Relaxed structures: P63/mmc K3Sb(0001) on I-42d CuInSe2(103)

4 cells of K3Sb(0001) on 2 of CuInSe2(103), with [11-20] along [010]; the film is strained by +0.0% and −4.0% in the plane and +0.9% along its normal. The learned potential PET-MAD placed the film on the substrate, for up to three pairs of terminations. DFT then relaxed up to 6 Å on each side of the interface, with the rest of the substrate held and the rest of the film rigid, and the same atoms of each slab alone.

The interface (28 Cu, 28 In, 60 K, 20 Sb and 56 Se atoms), relaxed in r2SCAN+rVV10:
192
Lattice="5.7861 0 0 0 20.8847 0 0 0 61.44" pbc="T T F"
Se 4.511 4.413 6.575
Se 1.618 14.855 6.575
Se 4.524 0.731 7.37
Cu 2.993 5.796 7.439
Se 1.631 11.174 7.37
Cu 0.1 16.239 7.439
Cu 3.322 2.751 7.785
Cu 0.429 13.194 7.785
In 0.45 9.316 8.514
In 3.343 19.758 8.514
Se 1.503 6.925 8.691
Se 4.396 17.367 8.691
In 5.68 4.821 8.812
In 2.787 15.263 8.812
Se 1.427 2.701 9.217
Se 4.32 13.143 9.217
Cu 5.545 0.83 9.523
Cu 2.652 11.273 9.523
Se 4.167 9.345 10.083
Se 1.274 19.787 10.083
Cu 2.996 7.281 10.574
Cu 0.103 17.723 10.574
Se 4.365 5.368 11.026
Se 1.472 15.81 11.026
In 2.863 3.25 11.311
In 5.756 13.693 11.311
Se 4.518 1.246 11.697
Se 1.625 11.688 11.697
In 0 9.687 12.133
In 2.893 20.129 12.133
Se 1.446 7.532 12.438
Se 4.34 17.974 12.438
Cu 0 5.668 12.937
Cu 2.893 16.11 12.937
Se 1.272 3.658 13.339
Se 4.165 14.1 13.339
Cu 0 1.649 13.741
Cu 2.893 12.091 13.741
Se 4.34 10.227 14.241
Se 1.446 20.669 14.241
In 2.893 8.072 14.546
In 0 18.514 14.546
Se 4.514 6.063 14.948
Se 1.621 16.505 14.948
In 2.893 4.053 15.35
In 0 14.495 15.35
Se 4.34 1.898 15.655
Se 1.446 12.341 15.655
Cu 2.893 0.034 16.154
Cu 0 10.477 16.154
Se 1.272 8.467 16.556
Se 4.165 18.909 16.556
Cu 0 6.458 16.959
Cu 2.893 16.9 16.959
Se 1.446 4.593 17.458
Se 4.34 15.036 17.458
In 0 2.439 17.763
In 2.893 12.881 17.763
Se 1.621 0.429 18.165
Se 4.514 10.872 18.165
In 2.893 8.862 18.567
In 0 19.305 18.567
Se 4.34 6.707 18.872
Se 1.446 17.15 18.872
Cu 2.893 4.843 19.372
Cu 0 15.286 19.372
Se 4.165 2.834 19.774
Se 1.272 13.276 19.774
Cu 2.893 0.824 20.176
Cu 0 11.267 20.176
Se 1.446 9.402 20.675
Se 4.34 19.845 20.675
In 0 7.248 20.98
In 2.893 17.69 20.98
Se 1.621 5.238 21.383
Se 4.514 15.681 21.383
In 0 3.229 21.785
In 2.893 13.671 21.785
Se 1.446 1.074 22.09
Se 4.34 11.517 22.09
Cu 2.893 9.652 22.589
Cu 0 20.095 22.589
Se 4.165 7.643 22.991
Se 1.272 18.085 22.991
Cu 5.761 16.032 23.421
Cu 2.817 5.681 23.523
Se 4.371 3.841 23.904
Se 1.391 14.088 23.907
In 2.807 1.769 24.246
In 5.663 11.961 24.312
Se 1.55 9.988 24.537
Se 4.543 20.678 24.487
In 2.953 18.769 24.874
In 0.094 7.814 24.995
Se 3.961 16.328 25.182
Se 1.618 5.818 25.663
Cu 0.075 3.912 25.81
In 0.675 16.486 25.927
Cu 2.627 14.428 26.056
Se 1.346 1.935 26.302
Cu 2.923 10.493 26.386
Se 4.197 12.546 26.387
Cu 5.741 0.065 26.57
Se 1.251 18.864 26.836
Se 4.336 8.595 26.901
Se 4.62 4.333 27.898
Se 1.061 14.939 27.953
In 3.055 6.641 28.056
Se 4.19 20.762 28.345
K 3.801 17.517 28.367
Se 1.997 10.865 28.516
In 0.045 12.458 28.622
K 1.764 3.644 28.791
In 4.66 2.028 29.492
K 5.625 8.955 29.626
K 3.003 13.85 29.917
K 1.467 20.204 29.854
K 5.512 5.361 30.829
Sb 2.643 7.102 31.027
K 0.071 15.946 31.006
K 2.711 10.59 31.483
Sb 5.596 12.436 31.585
Sb 2.898 17.451 31.744
Sb 0.221 2.109 31.806
K 2.95 3.681 33.042
K 5.573 19.385 33.006
K 5.609 8.742 33.145
K 2.78 14.302 33.353
K 5.629 1.9 35.08
K 2.736 7.122 35.08
K 5.629 12.343 35.08
K 2.736 17.564 35.08
K 2.737 0.157 36.88
Sb 2.736 3.606 36.88
K 5.63 5.378 36.88
Sb 5.629 8.827 36.88
K 2.737 10.6 36.88
Sb 2.736 14.048 36.88
K 5.63 15.821 36.88
Sb 5.629 19.27 36.88
K 5.629 1.901 38.678
K 2.736 7.122 38.678
K 5.629 12.343 38.678
K 2.736 17.564 38.678
K 2.734 3.652 40.473
K 5.627 8.874 40.473
K 2.734 14.095 40.473
K 5.627 19.316 40.473
K 2.733 0.175 42.271
Sb 5.627 1.947 42.271
K 5.626 5.396 42.271
Sb 2.734 7.169 42.271
K 2.733 10.617 42.271
Sb 5.627 12.39 42.271
K 5.626 15.838 42.271
Sb 2.734 17.611 42.271
K 2.735 3.652 44.071
K 5.628 8.873 44.071
K 2.735 14.095 44.071
K 5.628 19.316 44.071
K 5.629 1.9 45.866
K 2.736 7.122 45.866
K 5.629 12.343 45.866
K 2.736 17.564 45.866
K 2.737 0.157 47.666
Sb 2.736 3.606 47.666
K 5.63 5.378 47.666
Sb 5.629 8.827 47.666
K 2.737 10.6 47.666
Sb 2.736 14.048 47.666
K 5.63 15.821 47.666
Sb 5.629 19.27 47.666
K 5.629 1.901 49.465
K 2.736 7.122 49.465
K 5.629 12.343 49.465
K 2.736 17.564 49.465
K 2.729 3.667 51.264
K 5.622 8.888 51.264
K 2.729 14.109 51.264
K 5.622 19.331 51.264
K 2.737 0.196 53.052
Sb 5.627 1.975 53.11
K 5.63 5.417 53.052
Sb 2.734 7.196 53.11
K 2.737 10.638 53.052
Sb 5.627 12.417 53.11
K 5.63 15.86 53.052
Sb 2.734 17.638 53.11
K 2.737 3.644 54.868
K 5.63 8.865 54.868
K 2.737 14.086 54.868
K 5.63 19.308 54.868

The strained slab of P63/mmc K3Sb(0001) alone (60 K and 20 Sb atoms), relaxed in r2SCAN+rVV10:
80
Lattice="5.7861 0 0 0 20.8847 0 0 0 38.4" pbc="T T F"
K 5.621 8.235 6.566
K 5.622 18.695 6.579
K 2.714 3.916 6.706
K 2.725 14.377 6.714
K 2.729 10.657 7.906
K 2.729 0.22 7.992
Sb 2.726 7.179 8.425
Sb 5.62 12.461 8.448
Sb 2.728 17.627 8.441
Sb 5.622 2.024 8.466
K 5.62 5.414 9.12
K 5.624 15.853 9.142
K 2.737 3.413 10.247
K 5.626 9.118 10.16
K 2.731 13.793 10.24
K 5.629 19.562 10.169
K 5.622 1.911 12.046
K 2.729 7.132 12.046
K 5.622 12.353 12.046
K 2.729 17.575 12.046
K 2.73 0.168 13.846
Sb 2.729 3.617 13.846
K 5.623 5.389 13.846
Sb 5.622 8.838 13.846
K 2.73 10.61 13.846
Sb 2.729 14.059 13.846
K 5.623 15.831 13.846
Sb 5.622 19.28 13.846
K 5.622 1.911 15.644
K 2.729 7.132 15.644
K 5.622 12.354 15.644
K 2.729 17.575 15.644
K 2.727 3.663 17.439
K 5.62 8.884 17.439
K 2.727 14.105 17.439
K 5.62 19.327 17.439
K 2.727 0.185 19.237
Sb 5.62 1.958 19.237
K 5.62 5.406 19.237
Sb 2.727 7.179 19.237
K 2.727 10.628 19.237
Sb 5.62 12.401 19.237
K 5.62 15.849 19.237
Sb 2.727 17.622 19.237
K 2.728 3.663 21.037
K 5.621 8.884 21.037
K 2.728 14.105 21.037
K 5.621 19.326 21.037
K 5.622 1.911 22.832
K 2.729 7.132 22.832
K 5.622 12.353 22.832
K 2.729 17.575 22.832
K 2.73 0.168 24.632
Sb 2.729 3.617 24.632
K 5.623 5.389 24.632
Sb 5.622 8.838 24.632
K 2.73 10.61 24.632
Sb 2.729 14.059 24.632
K 5.623 15.831 24.632
Sb 5.622 19.28 24.632
K 5.622 1.911 26.43
K 2.729 7.132 26.43
K 5.622 12.354 26.43
K 2.729 17.575 26.43
K 2.722 3.678 28.229
K 5.615 8.899 28.229
K 2.722 14.12 28.229
K 5.615 19.341 28.229
K 2.73 0.207 30.017
K 5.623 5.428 30.017
K 2.73 10.649 30.017
K 5.623 15.87 30.017
Sb 5.62 1.986 30.076
Sb 2.727 7.207 30.076
Sb 5.62 12.428 30.076
Sb 2.727 17.649 30.076
K 2.73 3.655 31.834
K 5.623 8.876 31.834
K 2.73 14.097 31.834
K 5.623 19.318 31.834

The interface (28 Cu, 28 In, 60 K, 20 Sb and 56 Se atoms), relaxed in r2SCAN+rVV10:
192
Lattice="5.7861 0 0 0 20.8847 0 0 0 64" pbc="T T F"
Se 1.65 6.345 7.574
Se 4.543 16.787 7.574
Se 1.608 2.144 8.397
Se 4.501 12.586 8.397
In 0.486 4.49 8.632
In 3.379 14.932 8.632
Se 4.296 8.426 9.3
Se 1.403 18.868 9.3
In 0.384 0.287 9.626
In 3.277 10.73 9.626
Cu 2.697 6.506 9.672
Cu 5.59 16.948 9.672
Se 4.181 4.542 10.19
Se 1.288 14.984 10.19
Cu 2.765 2.543 10.472
Cu 5.658 12.985 10.472
Se 4.184 0.664 11.181
Se 1.291 11.106 11.181
In 5.771 8.8 11.39
In 2.878 19.242 11.39
Se 1.637 6.852 11.836
Se 4.53 17.294 11.836
In 5.75 4.88 12.242
In 2.857 15.322 12.242
Se 1.446 2.746 12.517
Se 4.339 13.188 12.517
Cu 5.784 0.86 12.993
Cu 2.89 11.302 12.993
Se 4.165 9.291 13.436
Se 1.272 19.734 13.436
Cu 2.893 7.282 13.838
Cu 0 17.724 13.838
Se 4.34 5.418 14.337
Se 1.446 15.86 14.337
In 2.893 3.263 14.642
In 0 13.705 14.642
Se 4.514 1.254 15.045
Se 1.621 11.696 15.045
In 0 9.687 15.447
In 2.893 20.129 15.447
Se 1.446 7.532 15.752
Se 4.34 17.974 15.752
Cu 0 5.668 16.251
Cu 2.893 16.11 16.251
Se 1.272 3.658 16.653
Se 4.165 14.1 16.653
Cu 0 1.649 17.055
Cu 2.893 12.091 17.055
Se 4.34 10.227 17.555
Se 1.446 20.669 17.555
In 2.893 8.072 17.86
In 0 18.514 17.86
Se 4.514 6.063 18.262
Se 1.621 16.505 18.262
In 2.893 4.053 18.664
In 0 14.495 18.664
Se 4.34 1.898 18.969
Se 1.446 12.341 18.969
Cu 2.893 0.034 19.468
Cu 0 10.477 19.468
Se 1.272 8.467 19.871
Se 4.165 18.909 19.871
Cu 0 6.458 20.273
Cu 2.893 16.9 20.273
Se 1.446 4.593 20.772
Se 4.34 15.036 20.772
In 0 2.439 21.077
In 2.893 12.881 21.077
Se 1.621 0.429 21.479
Se 4.514 10.872 21.479
In 2.893 8.862 21.882
In 0 19.305 21.882
Se 4.34 6.707 22.187
Se 1.446 17.15 22.187
Cu 2.893 4.843 22.686
Cu 0 15.286 22.686
Se 4.165 2.834 23.088
Se 1.272 13.276 23.088
Cu 2.893 0.824 23.49
Cu 0 11.267 23.49
Se 1.446 9.402 23.99
Se 4.34 19.845 23.99
In 0 7.248 24.295
In 2.893 17.69 24.295
Se 1.689 5.287 24.738
Se 4.531 15.677 24.698
In 0.081 3.243 25.006
In 2.939 13.664 25.061
Se 1.448 1.076 25.38
Se 4.334 11.457 25.406
Cu 0.032 20.067 25.924
Cu 2.841 9.605 26.048
Se 1.274 18.061 26.269
Se 4.304 7.66 26.449
Cu 5.629 16.171 26.824
Cu 2.734 5.71 26.931
Se 4.386 3.842 27.084
Se 1.431 14.256 27.11
In 1.088 7.92 27.292
In 2.977 1.601 27.448
In 5.756 12.082 27.52
Se 4.331 20.32 27.805
Cu 0.674 4.038 28.308
Se 1.777 10.294 28.272
Cu 3.453 14.47 28.412
Cu 0.13 0.766 28.681
Se 4.369 16.566 28.815
In 2.285 18.354 28.779
Se 1.527 6.096 29.088
Se 1.577 2.234 29.576
Se 4.272 12.571 29.601
K 4.022 4.379 30.221
K 0.832 14.814 30.231
K 5.303 9.18 30.47
Cu 2.628 11.07 30.535
K 5.3 19.142 30.85
K 2.282 6.934 32.288
K 5.607 1.784 32.411
K 2.644 17.386 32.379
K 5.211 12.39 32.661
Sb 2.308 10.416 32.915
Sb 2.687 20.801 33.233
Sb 5.247 5.291 33.291
Sb 5.517 15.829 33.362
K 2.459 3.496 34.575
K 5.247 8.669 34.581
K 2.506 14.063 34.611
K 5.511 19.179 34.761
K 2.468 0.1 36.666
K 5.361 5.321 36.666
K 2.468 10.542 36.666
K 5.361 15.763 36.666
K 5.362 1.843 38.466
Sb 2.468 3.615 38.466
K 2.469 7.064 38.466
Sb 5.361 8.836 38.466
K 5.362 12.285 38.466
Sb 2.468 14.058 38.466
K 2.469 17.506 38.466
Sb 5.361 19.279 38.466
K 2.468 0.099 40.264
K 5.361 5.321 40.264
K 2.468 10.542 40.264
K 5.361 15.763 40.264
K 2.466 3.569 42.059
K 5.359 8.79 42.059
K 2.466 14.011 42.059
K 5.359 19.232 42.059
Sb 2.466 0.053 43.857
K 5.358 1.826 43.857
Sb 5.359 5.274 43.857
K 2.465 7.047 43.857
Sb 2.466 10.495 43.857
K 5.358 12.268 43.857
Sb 5.359 15.716 43.857
K 2.465 17.489 43.857
K 2.467 3.569 45.657
K 5.36 8.79 45.657
K 2.467 14.011 45.657
K 5.36 19.233 45.657
K 2.468 0.1 47.452
K 5.361 5.321 47.452
K 2.468 10.542 47.452
K 5.361 15.763 47.452
K 5.362 1.843 49.252
Sb 2.468 3.615 49.253
K 2.469 7.064 49.252
Sb 5.361 8.836 49.253
K 5.362 12.285 49.252
Sb 2.468 14.058 49.253
K 2.469 17.506 49.252
Sb 5.361 19.279 49.253
K 2.468 0.099 51.051
K 5.361 5.321 51.051
K 2.468 10.542 51.051
K 5.361 15.763 51.051
K 2.461 3.554 52.85
K 5.354 8.775 52.85
K 2.461 13.996 52.85
K 5.354 19.218 52.85
K 5.362 1.804 54.638
K 2.469 7.025 54.638
K 5.362 12.246 54.638
K 2.469 17.468 54.638
Sb 2.466 0.025 54.696
Sb 5.359 5.246 54.696
Sb 2.466 10.467 54.696
Sb 5.359 15.689 54.696
K 2.469 3.577 56.454
K 5.362 8.798 56.454
K 2.469 14.019 56.454
K 5.362 19.241 56.454
